Cs3WO3F3 (R3)

Cs3WO3F3 was derived from K3WO3F3 (R3; itself a constructed crystal) by replacing K by Cs.

We optimised the atoms and lattice with plane-wave r2SCAN in our DFT code, keeping the symmetry. We then ran the hybrid HSE06 (our DFT code) and Hartree-Fock+SOC (our DFT code) on the result. For comparison we relaxed it with PBEsol (our DFT code).

Computing times, on virtual CPUs of a shared AMD EPYC server
Method | k-points | One run
r2SCAN (our DFT code) | 5×5×5 | 64 s on 1 CPU
PBEsol (our DFT code) | 5×5×5 | 43 s on 1 CPU
r2SCAN+D3(BJ) (our DFT code) | 5×5×5 | 32 s on 1 CPU
MGGAC (VASP) | 5×5×5 | not given
HSE06 (our DFT code) | 3×3×3 | 51 s on 1 CPU
Hartree-Fock+SOC (our DFT code) | 3×3×3 | 9.1 min on 2 CPUs
HSE06+BSE (VASP) | 4×4×4 | not given
One run is the wall time to compute the 10-atom cell from scratch, at fixed geometry with those k-points, plus any analysis of its bands, orbitals and charges, which differs between methods. The time of a method with +BSE in its name includes its semilocal bands and screening, but not the run whose gap it borrows.

Hartree-Fock is exact exchange with no correlation, and so no screening. Hartree-Fock typically makes a semiconductor's gap 5.9 eV too wide.

The crystal is trigonal (R3). Its primitive cell in extended XYZ format, in Å:
10
Lattice="3.3739 1.9479 5.4848 -3.3739 1.9479 5.4848 0 -3.8959 5.4848" pbc="T T T"
O -0.317 -1.562 3.498
O -1.194 1.056 3.498
O 1.511 0.506 3.498
F 1.097 -1.017 5.74
F -1.429 -0.441 5.74
F 0.333 1.458 5.74
Cs 0 0 0.251
Cs 0 0 12.678
Cs 0 0 8.469
W 0 0 4.284

Cs has 3 F at 2.86 to 3.11 and 3 O at 2.96 to 3.25 Å; W has 3 F at 2.09 and 3 O at 1.78 Å.

Property | Method and value
Band gap (eV) | r2SCAN gives 5.06, HSE06 gives 6.19, PBEsol gives 4.60, Hartree-Fock+SOC gives 14.33
Formation energy (eV/atom) | r2SCAN gives −2.751, PBEsol gives −2.570
Volume per atom (Å³) | r2SCAN gives 21.63, PBEsol gives 21.18
Mean static permittivity | r2SCAN gives 8.4, PBEsol gives 9.4
Bulk modulus (GPa) | PBEsol gives 31
Mean electronic permittivity | r2SCAN gives 2.60, PBEsol gives 2.77
Shear modulus (GPa) | PBEsol gives 9
Debye temperature from elasticity (K) | PBEsol gives 158

In r2SCAN the gap is direct; the valence edge is mainly O p. Excitons were added by the Bethe-Salpeter equation (HSE06+BSE, in VASP), on PBEsol bands moved rigidly to the gap of HSE06. In tests, such excitons' binding energies lay up to 35% above those of published calculations. The ions are held still. In a polar crystal their screening weakens the real binding, at times severalfold if it is well under 1 eV. The equation's k-mesh and limited bands can put its refractive index 5% off, or 10% near the absorption edge. HSE06's gap is often 1 to 3 eV too narrow in a wide-gap crystal, and about 1 eV in a thin film, which puts the excitons too low by as much, and an index up to 15% too high. In HSE06+BSE, the lowest direct exciton's binding energy is 3.06 eV, the lowest bright exciton's energy is 4.53 eV and the mean refractive index at 589 nm is 1.73. The binding energy counts from the smallest direct gap, and that exciton is dark or weak.

At 0 K, r2SCAN finds no imaginary vibration at the zone centre, though the machine-learned potential CHGNet 0.3.0 finds it unstable against strain.